Relaxed surfaces of Rb3Pd9Ge4Si2 (Imma)

Miller indices refer to the conventional cell with roughly a = 32.1 Å, b = 7.0 Å, c = 6.1 Å. A slab's termination, or an adsorbate's site, needn't be the most stable one. Unless it was free, the lattice is the bulk crystal's, which may come from another functional.

A (721) slab (40 Ge, 90 Pd, 30 Rb and 20 Si atoms), relaxed in r2SCAN with the first 66 atoms held:
180
Lattice="14.0043 0 0 -2.6088 19.3444 0 0 0 28.9449" pbc="T T F"
Pd 12.564 4.091 12.121
Pd -2 16.993 12.168
Ge 10.262 4.999 12.309
Ge 8.148 2.862 12.365
Ge 0.638 2.702 12.61
Pd 5.865 3.803 12.562
Pd 3.816 10.313 12.577
Pd 1.765 0.314 12.681
Pd 8.767 0.314 12.681
Rb 5.387 0.509 12.726
Rb 12.147 0.433 12.843
Si 0.309 17.451 12.853
Pd 11.122 10.024 13.017
Pd 9.06 16.464 12.976
Si 6.752 17.275 13.123
Si 4.683 15.352 13.288
Pd 2.922 3.258 13.394
Pd 2.374 16.163 13.435
Rb 1.896 12.849 13.569
Si 11.125 15.175 13.558
Rb 8.656 12.773 13.685
Pd -1.726 12.968 13.73
Pd 5.276 12.968 13.73
Pd 10.227 2.969 13.835
Pd 8.178 9.479 13.849
Ge -0.599 10.58 13.801
Ge 5.895 10.42 14.046
Ge 3.781 8.283 14.102
Pd -0.57 15.634 14.243
Pd 1.48 9.191 14.29
Rb 1.014 5.849 14.414
Ge 10.262 8.119 14.353
Pd 4.393 5.811 14.472
Rb 7.773 5.772 14.531
Pd 11.396 5.811 14.472
Ge 12.529 3.503 14.592
Pd 7.307 2.431 14.655
Pd 6.748 15.333 14.702
Ge 5.006 3.338 14.843
Ge 2.892 1.202 14.899
Ge 9.386 1.042 15.144
Pd 0.609 2.142 15.096
Pd 12.564 8.653 15.11
Pd 0.902 17.998 15.215
Pd 7.904 17.998 15.215
Rb 11.526 18.193 15.26
Si 9.057 15.791 15.387
Rb 4.282 18.117 15.376
Pd 3.804 14.803 15.51
Pd 5.865 8.364 15.551
Si 1.495 15.614 15.657
Si -0.574 13.692 15.822
Pd 11.669 1.597 15.927
Pd 11.122 14.502 15.969
Rb 10.644 11.189 16.102
Si 5.869 13.515 16.092
Rb 3.4 11.113 16.219
Ge 8.148 8.92 16.335
Pd 0.019 11.308 16.264
Pd 7.022 11.308 16.264
Pd 4.971 1.308 16.368
Pd 2.922 7.819 16.383
Ge 12.529 6.623 16.636
Ge 0.638 8.759 16.579
Pd 10.227 7.53 16.824
Pd 8.178 13.973 16.777
Rb -1.523 15.826 7.536
Rb 5.027 16.167 7.589
Pd 7.522 13.341 8.139
Si 1.134 18.204 8.338
Rb 4.009 9.207 8.423
Rb 11.324 9.324 8.386
Pd -1.116 19.018 8.453
Ge 9.806 13.925 8.697
Si 7.552 18.402 8.657
Ge 2.439 13.646 8.802
Rb 10.322 2.584 8.905
Pd 8.906 16.243 8.884
Pd 6.649 6.306 8.988
Ge 0.168 11.564 8.964
Pd 4.768 12.79 9.006
Pd 1.978 16.05 9.046
Ge 6.782 11.259 9.093
Rb 3.128 2.391 9.266
Pd 11.851 12.549 9.277
Ge 8.971 6.831 9.431
Pd 9.864 18.891 9.373
Ge 1.49 6.677 9.606
Pd 8.014 9.119 9.637
Pd 0.939 9.127 9.714
Pd 3.181 18.556 9.665
Ge 13.341 4.616 9.799
Pd 3.859 5.801 9.804
Ge 5.914 4.24 9.987
Pd 9.029 11.948 10.034
Pd 11.035 5.549 10.099
Si 5.584 19.054 10.119
Pd 7.21 1.903 10.373
Pd -0.076 1.963 10.43
Pd 2.297 11.732 10.457
Pd 0.266 18.058 10.55
Si -2.042 18.977 10.584
Si 9.97 17.003 10.8
Pd 8.166 4.901 10.858
Rb -0.169 14.484 11.012
Rb 7.048 14.553 10.986
Pd 7.637 17.824 10.994
Pd 3.545 14.635 11.137
Si 2.429 16.86 11.147
Pd 10.492 14.597 11.221
Pd 1.415 4.667 11.286
Pd -0.614 11.166 11.291
Ge 4.605 12.239 11.323
Ge 11.117 12.081 11.527
Ge 9.083 9.966 11.603
Pd 6.73 10.925 11.713
Pd 4.77 17.274 11.666
Pd 2.538 7.531 11.785
Rb 12.912 7.54 11.833
Rb 6.122 7.612 11.798
Pd 9.552 7.471 11.889
Ge 1.505 9.85 11.9
Ge 3.733 5.171 12.102
Ge 5.053 6.451 16.843
Ge 7.281 1.771 17.045
Rb 2.664 4.01 17.147
Rb 9.879 4.082 17.112
Pd 13.239 4.15 17.056
Pd 2.057 0.697 17.232
Pd 6.248 4.091 17.16
Ge 13.708 1.655 17.342
Pd 1.408 13.692 17.279
Ge 9.065 18.885 17.418
Ge 1.573 18.727 17.622
Pd 9.401 0.455 17.654
Pd 7.372 6.955 17.659
Pd 9.691 16.369 17.724
Si 3.749 14.106 17.797
Pd 2.633 16.331 17.808
Rb 6.347 16.482 17.933
Pd -1.459 13.142 17.951
Rb -0.87 16.413 17.959
Pd 0.621 6.72 18.087
Si 10.212 13.963 18.145
Si 8.22 11.989 18.36
Pd 5.912 12.908 18.395
Pd 8.863 9.659 18.515
Pd 3.881 19.234 18.488
Pd 1.576 9.719 18.571
Pd 11.756 6.073 18.846
Si 0.594 11.912 18.826
Pd 11.153 19.018 18.911
Ge 2.872 7.382 18.958
Pd 4.928 5.821 19.141
Ge 9.45 7.006 19.146
Pd 7.848 2.494 19.231
Pd 0.773 2.503 19.308
Ge 7.297 4.945 19.339
Pd 2.997 12.41 19.28
Ge -0.184 4.791 19.514
Pd 10.319 12.075 19.572
Rb 5.659 9.231 19.679
Pd 8.332 18.417 19.668
Ge 2.005 0.363 19.852
Pd 4.2 14.916 19.899
Pd 1.41 18.176 19.939
Ge 8.618 0.058 19.981
Pd 2.138 5.316 19.956
Rb 12.469 9.038 20.04
Pd 11.276 14.723 20.061
Ge 3.739 17.321 20.143
Ge 10.377 17.041 20.248
Si -1.374 12.564 20.288
Rb 4.778 2.415 20.522
Pd 7.294 11.948 20.491
Rb 11.467 2.298 20.559
Si 5.043 12.762 20.607
Pd -1.344 17.626 20.806
Rb 1.151 14.799 21.356
Rb 7.701 15.14 21.409

A (101) slab (32 Ge, 72 Pd, 24 Rb and 16 Si atoms), relaxed in r2SCAN:
144
Lattice="6.9924 0 0 0 32.9241 0 0 0 27.826" pbc="T T F"
Rb 1.748 0.116 7.713
Rb 5.244 16.816 7.708
Pd 3.67 7.778 8.115
Pd 6.819 7.778 8.115
Ge 5.244 20.447 8.497
Ge 1.748 4.027 8.7
Ge 5.244 3.172 8.866
Ge 1.748 19.799 8.911
Pd 3.853 13.853 8.957
Pd 6.635 13.853 8.957
Pd 0.352 30.122 8.991
Pd 3.144 30.122 8.991
Pd 3.847 5.209 9.11
Pd 6.641 5.209 9.11
Si 1.748 6.778 9.065
Pd 0.355 21.856 9.307
Pd 3.141 21.856 9.307
Rb 5.244 10.769 9.379
Rb 1.748 10.575 9.47
Rb 1.748 27.089 9.507
Si 5.244 22.838 9.553
Si 5.244 7.14 9.703
Rb 5.244 27.026 9.664
Pd 0.355 2.383 9.931
Pd 3.141 2.383 9.931
Ge 1.748 14.234 10.038
Pd 3.854 18.98 10.03
Pd 6.634 18.98 10.03
Si 1.748 23.57 10.099
Ge 5.244 30.597 10.053
Ge 5.244 14.423 10.822
Ge 1.748 30.739 10.838
Pd 0.343 7.574 10.925
Pd 3.153 7.574 10.925
Pd 0.255 16.076 10.901
Pd 3.241 16.076 10.901
Pd 3.732 32.434 10.891
Pd 6.757 32.434 10.891
Ge 5.244 1.461 10.998
Ge 1.748 18.038 11.039
Pd 3.839 24.076 11.058
Pd 6.65 24.076 11.058
Ge 1.748 1.021 11.473
Ge 5.244 17.553 11.508
Pd 0.259 13.056 11.729
Pd 3.237 13.056 11.729
Pd 3.776 29.46 11.801
Pd 6.713 29.46 11.801
Rb 1.748 4.625 11.943
Rb 5.244 4.674 12.134
Si 5.244 8.281 12.149
Rb 5.244 21.033 12.154
Rb 1.748 21.124 12.354
Si 1.748 24.788 12.385
Pd 0.178 9.896 12.635
Pd 3.319 9.896 12.635
Si 1.748 8.001 12.813
Ge 5.244 11.843 12.794
Pd 3.648 26.391 12.791
Pd 6.84 26.391 12.791
Ge 1.748 28.299 12.874
Pd 3.762 1.825 13.005
Pd 6.727 1.825 13.005
Si 5.244 24.512 12.983
Pd 0.25 18.271 13.081
Pd 3.246 18.271 13.081
Ge 1.748 11.836 13.238
Ge 5.244 28.312 13.39
Pd 3.83 7.107 13.822
Pd 6.659 7.107 13.822
Rb 1.748 15.363 13.78
Rb 5.244 31.842 13.79
Rb 5.244 15.325 14.046
Pd 0.333 23.581 14.004
Pd 3.163 23.581 14.004
Rb 1.748 31.77 14.036
Ge 1.748 2.376 14.436
Ge 5.244 18.852 14.587
Pd 3.746 12.417 14.745
Pd 6.742 12.417 14.745
Si 1.748 6.176 14.843
Pd 0.266 28.863 14.821
Pd 3.231 28.863 14.821
Ge 5.244 2.39 14.952
Pd 0.152 4.297 15.035
Pd 3.344 4.297 15.035
Ge 1.748 18.846 15.032
Si 5.244 22.687 15.013
Pd 3.674 20.793 15.191
Pd 6.815 20.793 15.191
Si 5.244 5.901 15.441
Rb 5.244 9.564 15.472
Rb 1.748 9.655 15.672
Si 1.748 22.407 15.677
Rb 1.748 26.014 15.692
Rb 5.244 26.064 15.883
Pd 0.28 1.229 16.024
Pd 3.216 1.229 16.024
Pd 3.756 17.632 16.097
Pd 6.733 17.632 16.097
Ge 1.748 13.135 16.318
Ge 5.244 29.667 16.353
Pd 0.343 6.613 16.768
Pd 3.154 6.613 16.768
Ge 5.244 12.651 16.787
Ge 1.748 29.228 16.828
Pd 3.751 14.613 16.925
Pd 6.737 14.613 16.925
Pd 3.839 23.114 16.901
Pd 6.649 23.114 16.901
Pd 0.236 31.178 16.935
Pd 3.26 31.178 16.935
Ge 1.748 16.265 17.004
Ge 5.244 32.874 16.988
Si 5.244 7.118 17.727
Ge 1.748 0.091 17.773
Pd 0.358 11.708 17.796
Pd 3.138 11.708 17.796
Ge 5.244 16.454 17.787
Pd 3.851 28.306 17.895
Pd 6.637 28.306 17.895
Si 1.748 23.548 18.122
Rb 1.748 3.663 18.162
Rb 5.244 3.6 18.319
Si 1.748 7.85 18.273
Rb 1.748 19.92 18.447
Rb 5.244 20.114 18.356
Pd 3.851 8.832 18.519
Pd 6.637 8.832 18.519
Pd 0.351 25.479 18.716
Pd 3.145 25.479 18.716
Pd 3.848 0.566 18.835
Pd 6.641 0.566 18.835
Si 5.244 23.911 18.761
Ge 5.244 10.89 18.915
Pd 0.357 16.836 18.869
Pd 3.139 16.836 18.869
Ge 1.748 27.516 18.96
Ge 5.244 26.661 19.126
Ge 1.748 10.241 19.329
Pd 0.174 22.91 19.711
Pd 3.323 22.91 19.711
Rb 1.748 13.872 20.118
Rb 5.244 30.573 20.113

A (321) slab (32 Ge, 72 Pd, 24 Rb and 16 Si atoms), relaxed in r2SCAN with the first 54 atoms held:
144
Lattice="14.0043 0 0 0.8826 16.8061 0 0 0 27.0811" pbc="T T F"
Pd 0.286 1.674 11.834
Pd 9.904 7.249 11.818
Pd 5.53 12.818 11.824
Rb 12.37 4.391 12.015
Pd 4.374 9.796 12.032
Pd 11.376 9.796 12.032
Rb 7.996 9.996 12.016
Rb 3.623 15.597 12.015
Rb 5.126 4.353 12.149
Pd 1.746 4.553 12.133
Pd 8.748 4.553 12.133
Rb 0.752 9.958 12.15
Pd 7.002 15.578 12.082
Rb 10.382 15.559 12.15
Pd 14.004 15.578 12.082
Pd 7.591 1.531 12.341
Pd 3.218 7.1 12.347
Pd 12.836 12.675 12.331
Ge 9.875 2.297 12.92
Si 5.527 7.744 12.861
Ge 1.133 13.413 12.892
Ge 2.365 2.218 13.202
Si 11.969 7.657 13.172
Ge 7.615 13.332 13.181
Pd 4.648 1.262 13.298
Pd 14.278 6.839 13.276
Pd 9.916 12.41 13.275
Pd 11.954 1.12 13.806
Pd 7.592 6.691 13.805
Pd 3.218 12.268 13.783
Ge 0.251 0.198 13.9
Si 9.901 5.873 13.909
Ge 5.501 11.312 13.879
Ge 6.732 0.117 14.189
Si 2.339 5.786 14.22
Ge 11.995 11.233 14.161
Pd 9.033 0.855 14.75
Pd 4.647 6.43 14.734
Pd 14.278 11.999 14.74
Rb 7.113 3.572 14.931
Pd 6.12 8.977 14.948
Pd 13.122 8.977 14.948
Rb 2.74 9.177 14.932
Rb 12.37 14.778 14.931
Pd 3.491 3.734 15.049
Pd 10.494 3.734 15.049
Pd 1.746 14.759 14.999
Pd 8.748 14.759 14.999
Rb 13.874 3.534 15.065
Rb 9.5 9.139 15.066
Rb 5.125 14.74 15.066
Pd 7.58 11.856 15.248
Pd 2.335 0.712 15.257
Pd 11.966 6.281 15.263
Rb 10.172 5.183 7.682
Rb 12.889 10.719 7.937
Ge 10.741 1.531 8.037
Rb 3.332 5.027 8.034
Ge 2.015 12.691 8.048
Pd 8.508 2.476 8.111
Pd 13.858 13.847 8.087
Rb 8.566 16.128 8.112
Pd 4.147 8.213 8.196
Rb 6.133 10.847 8.213
Si 6.349 7.267 8.276
Rb 1.745 16.514 8.34
Ge 3.913 1.463 8.473
Si 12.852 7.258 8.513
Ge 9.334 12.311 8.582
Pd 11.088 13.91 8.928
Pd 5.866 2.732 8.955
Pd 1.114 8.049 9.082
Pd 12.72 2.245 9.428
Pd 14.12 5.359 9.43
Pd 2.739 10.631 9.408
Pd 3.988 13.351 9.415
Pd 12.398 16.414 9.39
Pd 7.009 5.315 9.537
Pd 8.412 7.74 9.461
Pd 5.3 16.103 9.473
Pd 9.898 10.129 9.584
Si 10.897 8.024 9.677
Ge 6.346 13.986 9.815
Ge 0.981 3.11 9.913
Ge 7.803 3.078 10.335
Si 3.161 8.444 10.282
Ge 13.021 14.168 10.304
Pd 9.972 1.977 10.389
Pd 1.232 13.118 10.37
Pd 5.477 7.61 10.469
Pd 3.026 2.037 10.809
Pd 8.386 13.179 10.828
Ge 5.422 1.056 10.875
Ge 10.737 12.152 10.856
Si 1.194 6.679 11.019
Pd 12.878 7.502 10.999
Ge 3.293 12.015 11.325
Ge 12.031 0.933 11.35
Si 7.588 6.629 11.395
Si 14.282 6.901 15.686
Ge 9.839 12.597 15.731
Ge 4.572 1.515 15.756
Pd 8.992 6.029 16.082
Si 6.671 6.851 16.062
Ge 11.133 1.378 16.225
Ge 2.444 12.474 16.206
Pd 13.484 0.351 16.253
Pd 4.84 11.494 16.272
Pd 2.389 5.92 16.612
Pd 6.633 0.412 16.711
Ge 14.067 10.452 16.746
Pd 11.898 11.553 16.692
Si 4.704 5.086 16.799
Ge 9.731 16.168 16.777
Ge 6.884 10.42 17.168
Ge 2.402 16.35 17.267
Si 10.972 5.506 17.404
Pd 11.972 3.401 17.497
Pd 0.857 8.215 17.544
Pd 13.457 5.791 17.621
Pd 3.447 14.233 17.608
Pd 3.877 0.179 17.666
Pd 5.127 2.899 17.673
Pd 7.749 8.171 17.651
Pd 9.15 11.285 17.653
Pd 10.354 13.922 17.691
Pd 6.751 5.481 17.999
Pd 1.999 10.798 18.126
Pd 11.664 16.426 18.153
Ge 12.535 1.219 18.499
Si 9.018 6.272 18.568
Ge 3.952 12.067 18.608
Rb 7.003 13.822 18.741
Si 1.516 6.263 18.805
Rb 1.732 2.683 18.868
Pd 3.718 5.317 18.885
Ge 5.85 0.839 19.033
Rb 4.533 8.503 19.047
Pd 13.362 11.054 18.97
Ge 11.129 11.999 19.044
Rb 14.187 14.208 18.969
Pd 8.894 16.489 18.994
Rb 8.98 2.811 19.144
Rb 11.697 8.347 19.399

A (510) slab (24 Ge, 54 Pd, 18 Rb and 12 Si atoms), relaxed in r2SCAN with the first 42 atoms held:
108
Lattice="6.0669 0 0 3.0334 23.8199 0 0 0 30.082" pbc="T T F"
Pd 4.543 15.632 12.308
Si 3.356 22.385 12.284
Pd 3.033 19.913 12.382
Ge 2.74 17.299 12.632
Pd 4.55 0.131 12.7
Rb 2.893 12.274 12.915
Pd 1.517 0.596 13.13
Ge 2.74 7.248 13.198
Pd 3.033 4.635 13.448
Si 3.356 2.162 13.546
Pd 4.543 8.915 13.522
Rb 6.207 21.068 13.708
Pd 1.523 9.362 13.935
Ge 6.367 16.106 13.921
Pd 6.067 13.557 14.102
Ge 5.766 11.007 14.284
Pd 4.543 17.752 14.27
Rb 5.927 6.045 14.497
Si 5.744 1.131 14.659
Pd 7.59 18.198 14.683
Pd 3.033 22.478 14.757
Ge 3.327 19.865 15.007
Pd 1.517 2.697 15.075
Rb 3.174 14.839 15.29
Pd 4.55 3.162 15.505
Ge 3.327 9.814 15.572
Pd 3.033 7.201 15.822
Si 2.71 4.728 15.92
Pd 1.523 11.481 15.897
Rb 5.927 23.634 16.083
Pd 4.543 11.927 16.31
Ge 5.766 18.672 16.296
Pd 6.067 16.122 16.477
Pd 7.59 20.317 16.644
Ge 6.367 13.573 16.659
Rb 6.207 8.611 16.872
Si 6.39 3.697 17.034
Pd 6.067 1.224 17.132
Pd 4.543 20.764 17.058
Pd 4.55 5.263 17.45
Ge 8.807 22.431 17.382
Rb 2.893 17.405 17.665
Rb 2.908 6.597 7.563
Rb 3.001 23.377 7.711
Pd 7.524 19.348 8.228
Rb 6.163 15.755 8.314
Pd 4.506 19.509 8.382
Ge 2.772 2.048 8.473
Si 6.17 21.169 8.596
Pd 4.564 3.731 9.034
Ge 6.261 10.861 9.13
Pd 6.03 23.532 9.055
Pd 1.577 4.071 9.216
Ge 5.891 5.866 9.348
Pd 6.158 8.431 9.622
Pd 4.571 12.624 9.78
Pd 7.514 12.872 9.981
Si 2.835 19.714 9.98
Ge 3.188 14.689 10.065
Rb 3.171 9.568 10.225
Pd 2.922 17.306 10.186
Pd 4.507 21.44 10.364
Pd 7.597 21.809 10.74
Ge 3.297 4.589 10.892
Pd 3.104 1.918 10.992
Pd 1.529 6.264 11.114
Rb 5.93 18.439 11.167
Si 5.705 23.356 11.317
Pd 4.561 6.662 11.553
Pd 6.059 10.803 11.646
Ge 5.815 13.522 11.612
Pd 7.595 15.203 11.816
Rb 6.204 3.197 11.892
Ge 6.4 8.324 12.004
Pd 1.554 5.703 17.814
Ge 2.69 12.463 17.864
Pd 3.01 9.867 18.238
Si 3.397 7.323 18.286
Pd 4.493 14.173 18.272
Ge 6.444 21.384 18.528
Rb 3.188 2.659 18.706
Pd 7.543 14.549 18.748
Pd 5.988 18.929 18.889
Ge 5.782 16.246 18.982
Pd 4.56 23.008 19.016
Si 5.674 6.36 19.25
Pd 7.59 23.437 19.445
Pd 6.153 3.971 19.562
Ge 0.283 1.266 19.693
Pd 1.544 7.777 19.666
Rb 5.727 11.437 19.673
Pd 4.498 8.378 20.302
Pd 2.699 12.224 20.255
Ge 3.164 14.941 20.504
Pd 7.538 16.855 20.56
Si 2.538 9.83 20.732
Pd 4.43 17.183 20.724
Pd 6.055 21.23 20.849
Ge 5.912 23.791 21.244
Pd 4.668 1.739 21.399
Ge 6.247 18.844 21.358
Pd 1.561 2.102 21.536
Pd 6.084 6.194 21.491
Si 6.537 8.645 21.658
Ge 5.868 3.818 22.048
Rb 3.026 21.293 21.962
Rb 6.167 14.461 22.374
Rb 3.031 5.953 22.675

A (521) slab (32 Ge, 72 Pd, 24 Rb and 16 Si atoms), relaxed in r2SCAN with the first 55 atoms held:
144
Lattice="14.0043 0 0 6.1391 17.8647 0 0 0 27.3732" pbc="T T F"
Pd 2.051 4.83 11.639
Si 16.922 9.919 11.629
Pd 14.614 10.742 11.659
Si 9.36 9.782 11.921
Ge 8.155 17.523 11.856
Pd 9.357 4.607 12.116
Pd 16.938 16.471 12.071
Ge 14.636 17.396 12.128
Rb 14.135 7.481 12.261
Rb 6.891 7.422 12.388
Pd 3.511 7.622 12.404
Pd 10.513 7.622 12.404
Pd 11.669 10.333 12.534
Ge 12.522 15.289 12.487
Pd 10.239 16.248 12.548
Ge 11.64 5.268 12.813
Ge 19.017 15.165 12.752
Pd 6.413 4.185 13.017
Pd 4.983 10.1 13.031
Ge 4.13 5.144 13.078
Pd 6.139 12.811 13.161
Pd 13.141 12.811 13.161
Rb 9.761 13.011 13.177
Rb 16.521 12.952 13.304
Ge 2.016 3.037 13.437
Pd 7.295 15.826 13.449
Pd 13.719 3.962 13.494
Si 7.292 10.651 13.644
Ge 8.497 2.91 13.709
Pd 16.043 9.691 13.906
Si 13.734 10.514 13.936
Pd 14.601 15.603 13.926
Rb 13.253 0.672 14.091
Pd 2.628 0.642 14.154
Rb 6.008 0.612 14.218
Pd 9.63 0.642 14.154
Pd 10.799 3.546 14.383
Si 11.666 8.634 14.372
Pd 9.357 9.458 14.403
Ge 16.903 16.239 14.599
Si 4.104 8.498 14.664
Pd 11.681 15.187 14.814
Pd 4.1 3.323 14.86
Ge 9.38 16.112 14.871
Rb 8.879 6.197 15.005
Rb 15.639 6.138 15.131
Pd 5.256 6.338 15.148
Pd 12.259 6.338 15.148
Ge 7.266 14.005 15.23
Pd 6.412 9.049 15.277
Pd 18.987 14.964 15.292
Ge 13.76 13.881 15.495
Ge 6.383 3.984 15.557
Pd 1.156 2.901 15.76
Pd 13.731 8.816 15.775
Rb 9.554 2.958 7.717
Ge 12.471 5.184 7.921
Rb 2.577 3.248 7.996
Pd 10.246 6.167 8.099
Ge 5.791 4.855 8.348
Rb 5.114 8.651 8.444
Rb 12.009 8.896 8.512
Pd 4.934 0.208 8.595
Ge 7.359 0.421 8.736
Pd 13.35 3.092 9.003
Pd 7.57 6.322 9.013
Rb 14.7 14.493 9.03
Pd 6.336 2.58 9.088
Si 8.071 10.974 9.051
Pd 5.819 11.796 9.104
Ge 13.787 0.68 9.211
Rb 7.461 14.543 9.173
Si 14.551 11.074 9.312
Pd 14.463 5.763 9.363
Pd 8.316 17.829 9.475
Ge 17.79 16.558 9.7
Pd 15.839 8.921 9.823
Pd 8.738 8.822 9.895
Pd 15.484 17.492 9.863
Ge 2.708 6.595 9.971
Pd 16.866 11.614 9.963
Ge 10.281 16.27 9.983
Pd 11.717 5.385 10.285
Pd 10.144 11.316 10.314
Ge 9.536 6.47 10.379
Ge 7.176 4.335 10.625
Pd 4.779 5.402 10.678
Si 12.543 11.854 10.736
Pd 11.586 14.056 10.656
Pd 18.358 14.131 10.658
Pd 12.555 17.077 10.705
Ge 13.79 4.178 11.076
Si 4.914 11.844 11.229
Pd 5.847 16.875 11.163
Pd 0.869 1.891 11.277
Rb 11.177 1.946 11.287
Pd 7.206 10.923 11.264
Rb 4.393 1.988 11.371
Pd 7.853 1.891 11.562
Ge 12.852 3.874 15.915
Pd 7.93 11.569 15.889
Pd 14.874 11.54 15.958
Rb 4.596 11.703 16.026
Rb 11.376 11.628 16.087
Ge 10.668 1.591 16.163
Pd 8.472 2.706 16.203
Pd 16.077 14.519 16.189
Si 16.049 9.378 16.27
Ge 3.317 1.637 16.518
Pd 10.781 8.435 16.561
Si 8.448 9.277 16.629
Pd 9.364 14.369 16.662
Pd 10.437 17.214 16.727
Pd 17.599 17.096 16.763
Pd 4.141 8.251 17.043
Pd 5.642 2.329 17.132
Si 6.486 7.449 17.137
Ge 11.653 15.062 17.446
Pd 12.618 1.787 17.513
Pd 13.667 5.754 17.495
Pd 6.505 13.89 17.511
Pd 6.897 5.158 17.602
Ge 18.18 14.768 17.697
Si 12.755 7.883 17.888
Pd 13.692 13.626 17.866
Rb 14.334 17.076 17.921
Rb 7.139 17.161 17.997
Ge 14.24 3.446 18.126
Pd 15.23 8.027 18.053
Pd 16.517 10.495 18.242
Ge 16.061 12.911 18.163
Ge 8.527 12.698 18.307
Pd 9.888 1.889 18.409
Pd 8.535 7.712 18.387
Pd 9.459 10.42 18.385
Ge 7.658 2.895 18.539
Rb 3.531 4.747 18.544
Pd 10.856 13.193 18.729
Rb 10.712 4.968 19.036
Si 10.799 8.524 19.093
Pd 5.485 7.462 19.235
Si 3.289 8.425 19.262
Rb 6.04 10.749 19.706
Rb 13.511 10.775 19.932
